Relaxed crystal structures

YAsO4 (I41/amd), relaxed in PBE:
{"group": "I4_1/amd", "origin": 2, "cell": {"a": 7.146, "c": 6.342}, "sites": [["Y", "4a", 0, 0.75, 0.125], ["As", "4b", 0, 0.25, 0.375], ["O", "16h", 0, 0.0692, 0.1984]]}
